Relaxed structures from a DFT study of Zn on Ge's site at the 30° Shockley partial in Ge (Fd-3m)

They can include metastable forms and reference structures, such as a clean host or a free molecule. Learned potentials proposed many of the starting structures, and made any amorphous part.

The defect in the perfect supercell (Ge575Zn, charge -1, net moment 0.6 μB), relaxed in r2SCAN:
576
Lattice="20.8635 -19.6703 0 20.8635 19.6703 0 0 0 16.0607" pbc="T T T"
Ge 20.863 -17.213 0
Ge 23.18 -16.393 0
Ge 16.228 -13.934 0.001
Ge 23.182 -13.934 0.001
Ge 18.545 -13.114 0
Ge 25.498 -13.114 0
Ge 11.591 -10.656 0
Ge 18.546 -10.655 0
Ge 25.502 -10.655 0.002
Ge 13.909 -9.836 0
Ge 20.864 -9.836 0.001
Ge 13.909 -7.376 -0.001
Ge 20.864 -7.377 0
Ge 27.814 -7.373 0.012
Ge 9.272 -6.557 0
Ge 16.227 -6.557 0
Ge 23.182 -6.559 0.001
Ge 9.272 -4.097 -0.001
Ge 16.228 -4.097 -0.001
Ge 23.187 -4.1 0
Ge 4.633 -3.279 -0.001
Ge 11.59 -3.277 -0.001
Ge 18.547 -3.279 0
Ge 25.506 -3.284 -0.001
Ge 4.635 -0.82 -0.001
Ge 11.591 -0.817 -0.001
Ge 18.547 -0.819 -0.001
Ge 25.505 -0.825 0
Ge 32.452 -0.825 0.008
Ge 6.953 0.001 0
Ge 13.909 0.004 -0.001
Ge 20.865 0 0
Ge 27.824 -0.007 -0.001
Ge 6.955 2.46 -0.001
Ge 13.908 2.464 -0.001
Ge 20.863 2.459 -0.001
Ge 27.82 2.453 0
Ge 34.774 2.454 0.001
Ge 9.272 3.283 0
Ge 16.226 3.284 -0.001
Ge 23.182 3.278 0
Ge 30.137 3.275 0
Ge 37.09 3.277 -0.001
Ge 23.179 5.737 -0.001
Ge 30.136 5.735 0
Ge 18.54 6.564 -0.001
Ge 25.498 6.556 0
Ge 32.454 6.554 0
Ge 25.497 9.015 -0.001
Ge 20.856 9.838 -0.001
Ge 27.816 9.835 0
Ge 13.915 9.876 0.015
Ge 27.817 12.294 -0.001
Ge 16.199 13.092 0.019
Ge 23.177 13.113 -0.001
Ge 18.532 16.385 -0.002
Ge 20.86 19.668 0
Ge 19.702 -16.394 2.007
Ge 19.704 -13.935 2.008
Ge 26.661 -13.931 2.007
Ge 15.068 -13.115 2.008
Ge 22.021 -13.115 2.008
Ge 15.068 -10.655 2.008
Ge 22.023 -10.656 2.009
Ge 28.983 -10.648 2.004
Ge 10.431 -9.836 2.007
Ge 17.386 -9.835 2.008
Ge 24.34 -9.836 2.009
Ge 31.301 -9.825 1.998
Ge 10.432 -7.376 2.006
Ge 17.386 -7.376 2.008
Ge 24.333 -7.377 2.014
Ge 31.306 -7.363 1.989
Ge 12.749 -6.557 2.007
Ge 19.704 -6.558 2.008
Ge 26.648 -6.562 2.012
Ge 33.644 -6.582 1.992
Ge 5.794 -4.098 2.006
Ge 12.75 -4.096 2.007
Ge 19.707 -4.099 2.007
Ge 26.666 -4.102 2.008
Ge 33.606 -4.115 1.992
Ge 8.112 -3.278 2.007
Ge 15.068 -3.277 2.007
Ge 22.025 -3.28 2.008
Ge 28.988 -3.29 1.997
Ge 35.925 -3.291 1.997
Ge 1.159 -0.821 2.007
Ge 8.114 -0.819 2.007
Ge 15.068 -0.817 2.006
Ge 22.025 -0.821 2.007
Ge 28.982 -0.828 2.007
Ge 35.929 -0.83 2.004
Ge 3.476 0 2.008
Ge 10.431 0.002 2.007
Ge 17.387 0.001 2.007
Ge 24.344 -0.003 2.007
Ge 31.296 0.003 2.01
Ge 38.246 -0.005 2.005
Ge 3.478 2.459 2.007
Ge 10.432 2.461 2.007
Ge 17.386 2.461 2.006
Ge 24.342 2.456 2.007
Ge 31.294 2.461 2.011
Ge 38.249 2.454 2.007
Ge 5.795 3.28 2.007
Ge 12.749 3.284 2.007
Ge 19.704 3.281 2.007
Ge 26.66 3.275 2.007
Ge 33.613 3.275 2.008
Ge 12.749 5.745 2.004
Ge 19.701 5.74 2.006
Ge 26.658 5.735 2.007
Ge 33.614 5.735 2.008
Ge 8.114 6.562 2.006
Ge 15.07 6.555 2.013
Ge 22.02 6.558 2.007
Ge 28.976 6.555 2.007
Ge 15.063 9.011 2.002
Ge 22.018 9.018 2.005
Ge 28.976 9.015 2.007
Ge 17.379 9.841 2.008
Ge 24.337 9.835 2.007
Ge 17.396 12.302 2.004
Ge 24.34 12.294 2.006
Ge 19.711 13.112 2.014
Ge 26.657 13.113 2.007
Ge 19.702 15.571 2.004
Ge 22.019 16.391 2.007
Ge 20.863 -17.214 4.015
Ge 23.181 -16.392 4.015
Ge 16.227 -13.936 4.016
Ge 23.183 -13.933 4.015
Ge 18.544 -13.115 4.016
Ge 25.5 -13.112 4.015
Ge 11.59 -10.655 4.015
Ge 18.545 -10.656 4.016
Ge 25.503 -10.653 4.015
Ge 13.908 -9.836 4.015
Ge 20.862 -9.836 4.016
Ge 27.822 -9.834 4.013
Ge 13.908 -7.376 4.014
Ge 20.859 -7.377 4.018
Ge 27.823 -7.374 4.014
Ge 9.273 -6.557 4.014
Ge 16.225 -6.557 4.015
Ge 23.176 -6.559 4.019
Ge 30.145 -6.563 4.004
Ge 9.273 -4.098 4.014
Ge 16.228 -4.097 4.015
Ge 23.185 -4.1 4.016
Ge 30.141 -4.103 4.012
Ge 37.085 -4.101 4.009
Ge 4.635 -3.278 4.015
Ge 11.591 -3.278 4.015
Ge 18.546 -3.279 4.015
Ge 25.504 -3.282 4.015
Ge 32.461 -3.288 4.005
Ge 4.637 -0.819 4.015
Ge 11.591 -0.818 4.015
Ge 18.547 -0.82 4.013
Ge 25.502 -0.823 4.016
Ge 32.454 -0.827 4.014
Ge 39.406 -0.824 4.013
Ge 6.954 0.002 4.015
Ge 13.909 0.002 4.015
Ge 20.865 0 4.015
Ge 27.821 -0.006 4.015
Ge 34.772 -0.007 4.012
Ge 6.956 2.461 4.015
Ge 13.909 2.462 4.014
Ge 20.864 2.459 4.014
Ge 27.819 2.454 4.016
Ge 34.772 2.453 4.015
Ge 9.273 3.283 4.015
Ge 16.229 3.276 4.017
Ge 23.182 3.278 4.015
Ge 30.135 3.279 4.018
Ge 37.089 3.275 4.015
Ge 9.275 5.743 4.014
Ge 16.228 5.734 4.017
Ge 23.18 5.737 4.014
Ge 30.134 5.738 4.017
Ge 11.592 6.565 4.014
Ge 18.544 6.559 4.016
Ge 25.499 6.556 4.015
Ge 32.453 6.555 4.016
Ge 11.591 9.025 4.01
Ge 18.542 9.019 4.013
Ge 25.498 9.015 4.014
Ge 13.912 9.839 4.012
Ge 20.861 9.836 4.016
Ge 27.816 9.835 4.014
Ge 13.9 12.301 4.017
Ge 20.871 12.296 4.018
Ge 27.82 12.294 4.013
Ge 16.225 13.108 4.011
Ge 23.187 13.113 4.018
Ge 23.181 15.572 4.014
Ge 18.54 16.387 4.013
Ge 20.861 19.668 4.014
Ge 19.703 -16.394 6.023
Ge 19.705 -13.935 6.023
Ge 26.661 -13.931 6.023
Ge 15.066 -13.115 6.023
Ge 22.022 -13.114 6.023
Ge 15.067 -10.656 6.023
Ge 22.024 -10.655 6.023
Ge 28.981 -10.649 6.023
Ge 10.43 -9.836 6.023
Ge 17.384 -9.836 6.023
Ge 24.342 -9.835 6.024
Ge 10.432 -7.376 6.022
Ge 17.382 -7.376 6.023
Ge 24.343 -7.376 6.023
Ge 31.296 -7.37 6.023
Ge 12.749 -6.557 6.023
Ge 19.698 -6.557 6.023
Ge 26.663 -6.56 6.024
Ge 33.618 -6.562 6.023
Ge 5.796 -4.097 6.022
Ge 12.75 -4.097 6.022
Ge 19.705 -4.098 6.023
Ge 26.664 -4.101 6.023
Ge 33.609 -4.101 6.022
Ge 8.114 -3.278 6.022
Ge 15.068 -3.277 6.023
Ge 22.024 -3.279 6.024
Ge 28.984 -3.286 6.023
Ge 35.93 -3.286 6.022
Ge 1.158 -0.821 6.022
Ge 8.115 -0.818 6.022
Ge 15.069 -0.818 6.022
Ge 22.024 -0.82 6.023
Ge 28.98 -0.826 6.023
Ge 35.929 -0.826 6.022
Ge 3.476 0 6.022
Ge 10.432 0.003 6.022
Ge 17.388 -0.003 6.023
Ge 24.342 -0.002 6.024
Ge 31.298 -0.006 6.023
Ge 38.247 -0.005 6.022
Ge 3.478 2.459 6.022
Ge 10.432 2.462 6.022
Ge 17.389 2.454 6.022
Ge 24.341 2.457 6.023
Ge 31.295 2.455 6.023
Ge 38.249 2.455 6.022
Ge 5.795 3.28 6.023
Ge 12.75 3.283 6.022
Ge 19.705 3.279 6.023
Ge 26.659 3.276 6.023
Ge 33.613 3.274 6.023
Ge 12.749 5.743 6.023
Ge 19.704 5.738 6.022
Ge 26.658 5.735 6.023
Ge 33.613 5.734 6.023
Ge 8.115 6.561 6.023
Ge 15.069 6.559 6.022
Ge 22.022 6.557 6.023
Ge 28.974 6.559 6.023
Ge 15.064 9.019 6.022
Ge 22.022 9.016 6.022
Ge 28.975 9.018 6.022
Ge 10.437 9.839 6.023
Ge 17.383 9.838 6.022
Ge 24.34 9.835 6.023
Ge 17.384 12.299 6.021
Ge 24.349 12.294 6.022
Ge 19.704 13.112 6.022
Ge 26.664 13.114 6.022
Ge 19.701 15.572 6.022
Ge 22.02 16.39 6.022
Ge 20.863 -17.213 8.03
Ge 23.181 -16.392 8.03
Ge 16.227 -13.936 8.03
Ge 23.183 -13.933 8.03
Ge 18.544 -13.115 8.03
Ge 25.501 -13.112 8.031
Ge 11.59 -10.655 8.03
Ge 18.545 -10.656 8.03
Ge 25.503 -10.653 8.031
Ge 13.908 -9.835 8.03
Ge 20.862 -9.836 8.03
Ge 27.821 -9.834 8.034
Ge 13.908 -7.376 8.031
Ge 20.86 -7.377 8.028
Ge 27.822 -7.374 8.033
Ge 9.273 -6.557 8.031
Ge 16.225 -6.556 8.031
Ge 23.176 -6.558 8.028
Ge 30.145 -6.563 8.042
Ge 9.273 -4.097 8.03
Ge 16.228 -4.097 8.03
Ge 23.185 -4.099 8.03
Ge 30.141 -4.102 8.034
Ge 37.084 -4.101 8.035
Ge 4.635 -3.278 8.029
Ge 11.59 -3.277 8.03
Ge 18.546 -3.279 8.032
Ge 25.504 -3.282 8.032
Ge 32.461 -3.288 8.04
Ge 4.637 -0.819 8.03
Ge 11.591 -0.818 8.03
Ge 18.547 -0.82 8.031
Ge 25.502 -0.823 8.03
Ge 32.453 -0.826 8.032
Ge 39.406 -0.823 8.031
Ge 6.954 0.002 8.03
Ge 13.909 0.003 8.03
Ge 20.865 0 8.031
Ge 27.822 -0.006 8.032
Ge 34.772 -0.007 8.033
Ge 6.956 2.461 8.03
Ge 13.909 2.463 8.03
Ge 20.864 2.459 8.031
Ge 27.819 2.454 8.031
Ge 34.772 2.453 8.03
Ge 9.273 3.283 8.03
Ge 16.229 3.276 8.028
Ge 23.182 3.278 8.031
Ge 30.135 3.28 8.028
Ge 37.089 3.275 8.03
Ge 9.274 5.743 8.032
Ge 16.228 5.734 8.027
Ge 23.18 5.737 8.031
Ge 30.134 5.739 8.029
Ge 11.592 6.565 8.032
Ge 18.544 6.56 8.029
Ge 25.499 6.556 8.031
Ge 32.453 6.555 8.03
Ge 11.591 9.025 8.036
Ge 18.542 9.019 8.031
Ge 25.499 9.015 8.031
Ge 13.912 9.84 8.033
Ge 20.861 9.836 8.029
Ge 27.816 9.835 8.031
Ge 13.9 12.301 8.027
Ge 20.872 12.296 8.025
Ge 27.82 12.295 8.031
Ge 16.225 13.108 8.032
Ge 23.187 13.113 8.026
Ge 23.181 15.572 8.029
Ge 18.54 16.387 8.031
Ge 20.861 19.668 8.03
Ge 19.702 -16.394 10.038
Ge 19.704 -13.935 10.037
Ge 26.662 -13.931 10.039
Ge 15.068 -13.114 10.038
Ge 22.021 -13.114 10.038
Ge 15.068 -10.655 10.038
Ge 22.023 -10.656 10.037
Ge 28.983 -10.648 10.042
Ge 10.431 -9.836 10.039
Ge 17.386 -9.835 10.038
Ge 24.34 -9.836 10.039
Ge 31.301 -9.825 10.048
Ge 10.432 -7.376 10.038
Ge 17.386 -7.376 10.038
Ge 24.334 -7.377 10.033
Ge 12.749 -6.557 10.039
Ge 19.704 -6.558 10.039
Ge 26.648 -6.561 10.036
Ge 5.794 -4.097 10.037
Ge 12.75 -4.096 10.038
Ge 19.707 -4.099 10.038
Ge 26.666 -4.102 10.039
Ge 8.112 -3.278 10.037
Ge 15.068 -3.277 10.038
Ge 22.026 -3.28 10.039
Ge 28.989 -3.289 10.05
Ge 35.925 -3.291 10.048
Ge 1.159 -0.82 10.037
Ge 8.114 -0.818 10.037
Ge 15.069 -0.816 10.038
Ge 22.025 -0.821 10.038
Ge 28.982 -0.828 10.039
Ge 35.929 -0.83 10.04
Ge 3.476 0 10.037
Ge 10.431 0.002 10.037
Ge 17.387 0.002 10.039
Ge 24.344 -0.003 10.04
Ge 31.296 0.003 10.037
Ge 38.246 -0.005 10.039
Ge 3.478 2.459 10.038
Ge 10.432 2.462 10.038
Ge 17.386 2.461 10.039
Ge 24.342 2.456 10.039
Ge 31.294 2.461 10.035
Ge 38.249 2.455 10.038
Ge 5.795 3.28 10.038
Ge 12.749 3.285 10.038
Ge 19.704 3.281 10.038
Ge 26.66 3.275 10.039
Ge 33.613 3.276 10.038
Ge 12.749 5.745 10.041
Ge 19.701 5.74 10.039
Ge 26.658 5.735 10.038
Ge 33.614 5.736 10.037
Ge 8.115 6.563 10.04
Ge 15.07 6.556 10.032
Ge 22.02 6.559 10.038
Ge 28.976 6.555 10.039
Ge 15.063 9.012 10.042
Ge 22.019 9.018 10.039
Ge 28.976 9.015 10.038
Ge 17.379 9.841 10.036
Ge 24.338 9.835 10.038
Ge 17.397 12.302 10.038
Ge 24.34 12.295 10.038
Ge 19.711 13.112 10.03
Ge 26.657 13.114 10.038
Ge 19.702 15.572 10.04
Ge 22.019 16.391 10.037
Ge 31.306 -7.362 10.057
Ge 33.644 -6.581 10.053
Ge 33.606 -4.114 10.053
Ge 20.864 -17.213 12.045
Ge 23.18 -16.393 12.045
Ge 16.228 -13.934 12.045
Ge 23.182 -13.934 12.045
Ge 18.545 -13.114 12.046
Ge 25.498 -13.113 12.046
Ge 11.591 -10.656 12.046
Ge 18.546 -10.655 12.045
Ge 25.502 -10.655 12.045
Ge 13.908 -9.836 12.046
Ge 20.864 -9.836 12.046
Ge 27.817 -9.833 12.05
Ge 13.909 -7.376 12.046
Ge 20.864 -7.377 12.046
Ge 27.814 -7.372 12.035
Ge 9.271 -6.557 12.046
Ge 16.227 -6.557 12.046
Ge 23.182 -6.559 12.047
Ge 9.272 -4.097 12.045
Ge 16.228 -4.097 12.045
Ge 23.187 -4.1 12.046
Ge 30.158 -4.118 12.049
Ge 4.633 -3.279 12.045
Ge 11.59 -3.277 12.045
Ge 18.547 -3.279 12.046
Ge 25.507 -3.284 12.048
Ge 4.635 -0.82 12.045
Ge 11.591 -0.816 12.045
Ge 18.547 -0.819 12.046
Ge 25.505 -0.824 12.046
Ge 32.452 -0.824 12.037
Ge 39.408 -0.824 12.046
Ge 6.953 0.001 12.045
Ge 13.909 0.004 12.046
Ge 20.866 0 12.046
Ge 27.824 -0.007 12.048
Ge 34.771 -0.006 12.049
Ge 6.955 2.46 12.046
Ge 13.908 2.465 12.046
Ge 20.863 2.459 12.046
Ge 27.82 2.453 12.046
Ge 34.774 2.454 12.044
Ge 9.272 3.283 12.045
Ge 16.226 3.284 12.046
Ge 23.182 3.278 12.046
Ge 30.137 3.275 12.046
Ge 37.09 3.277 12.046
Ge 9.275 5.743 12.048
Ge 16.222 5.745 12.048
Ge 23.18 5.737 12.046
Ge 30.136 5.735 12.046
Ge 11.59 6.576 12.047
Ge 18.541 6.564 12.045
Ge 25.498 6.556 12.046
Ge 32.454 6.554 12.046
Ge 18.535 9.024 12.048
Ge 25.497 9.015 12.045
Ge 20.856 9.838 12.045
Ge 27.816 9.835 12.046
Ge 13.914 9.876 12.03
Ge 20.858 12.298 12.047
Ge 27.817 12.294 12.045
Ge 16.199 13.093 12.024
Ge 23.177 13.113 12.046
Ge 23.178 15.572 12.045
Ge 18.532 16.386 12.045
Ge 20.86 19.668 12.044
Ge 30.132 -6.584 12.08
Ge 37.081 -4.111 12.059
Ge 32.475 -3.28 12.078
Ge 11.597 9.038 12.062
Ge 13.875 12.331 12.102
Ge 19.708 -16.387 14.053
Ge 19.708 -13.93 14.053
Ge 26.653 -13.942 14.053
Ge 15.068 -13.116 14.053
Ge 22.025 -13.111 14.053
Ge 15.069 -10.655 14.053
Ge 22.026 -10.653 14.053
Ge 28.977 -10.667 14.054
Ge 10.431 -9.836 14.053
Ge 17.386 -9.836 14.054
Ge 24.343 -9.834 14.054
Ge 31.266 -9.802 14.053
Ge 10.432 -7.376 14.053
Ge 17.387 -7.376 14.053
Ge 24.345 -7.375 14.054
Ge 31.362 -7.352 14.053
Ge 12.749 -6.557 14.053
Ge 19.704 -6.558 14.054
Ge 26.663 -6.564 14.054
Zn 33.608 -6.563 14.052
Ge 33.625 -4.164 14.052
Ge 5.794 -4.097 14.052
Ge 12.75 -4.096 14.053
Ge 19.707 -4.098 14.053
Ge 26.671 -4.104 14.054
Ge 8.112 -3.278 14.053
Ge 15.068 -3.277 14.053
Ge 22.026 -3.28 14.054
Ge 28.993 -3.293 14.054
Ge 35.9 -3.269 14.052
Ge 1.156 -0.824 14.052
Ge 8.114 -0.818 14.053
Ge 15.069 -0.816 14.053
Ge 22.026 -0.821 14.053
Ge 28.984 -0.832 14.054
Ge 35.946 -0.816 14.053
Ge 3.472 -0.004 14.053
Ge 10.431 0.003 14.053
Ge 17.387 0.002 14.053
Ge 24.345 -0.003 14.054
Ge 31.302 -0.009 14.053
Ge 38.254 0.009 14.053
Ge 3.474 2.453 14.053
Ge 10.432 2.464 14.053
Ge 17.386 2.461 14.053
Ge 24.342 2.456 14.053
Ge 31.296 2.452 14.053
Ge 38.257 2.465 14.053
Ge 5.789 3.273 14.053
Ge 12.749 3.287 14.053
Ge 19.704 3.282 14.053
Ge 26.66 3.275 14.054
Ge 33.614 3.273 14.053
Ge 12.749 5.749 14.053
Ge 19.7 5.741 14.053
Ge 26.658 5.735 14.053
Ge 33.614 5.734 14.053
Ge 8.102 6.55 14.054
Ge 15.063 6.578 14.053
Ge 22.019 6.559 14.053
Ge 28.976 6.555 14.053
Ge 15.046 9.04 14.053
Ge 22.017 9.019 14.052
Ge 28.976 9.015 14.053
Ge 17.37 9.848 14.052
Ge 24.337 9.835 14.053
Ge 17.362 12.309 14.052
Ge 24.339 12.295 14.052
Ge 19.686 13.11 14.052
Ge 26.657 13.113 14.053
Ge 19.697 15.57 14.052
Ge 22.014 16.388 14.052
Ge 30.131 -6.585 16.027
Ge 37.081 -4.111 16.046
Ge 32.475 -3.281 16.028
Ge 11.598 9.038 16.044
Ge 13.875 12.331 16.002
Ge 27.817 -9.834 16.057
Ge 30.158 -4.118 16.057
Ge 39.408 -0.824 16.059
Ge 34.771 -0.006 16.057
Ge 9.275 5.743 16.059
Ge 16.222 5.744 16.058
Ge 11.59 6.576 16.059
Ge 18.535 9.024 16.056
Ge 20.858 12.298 16.057
Ge 23.179 15.572 16.059
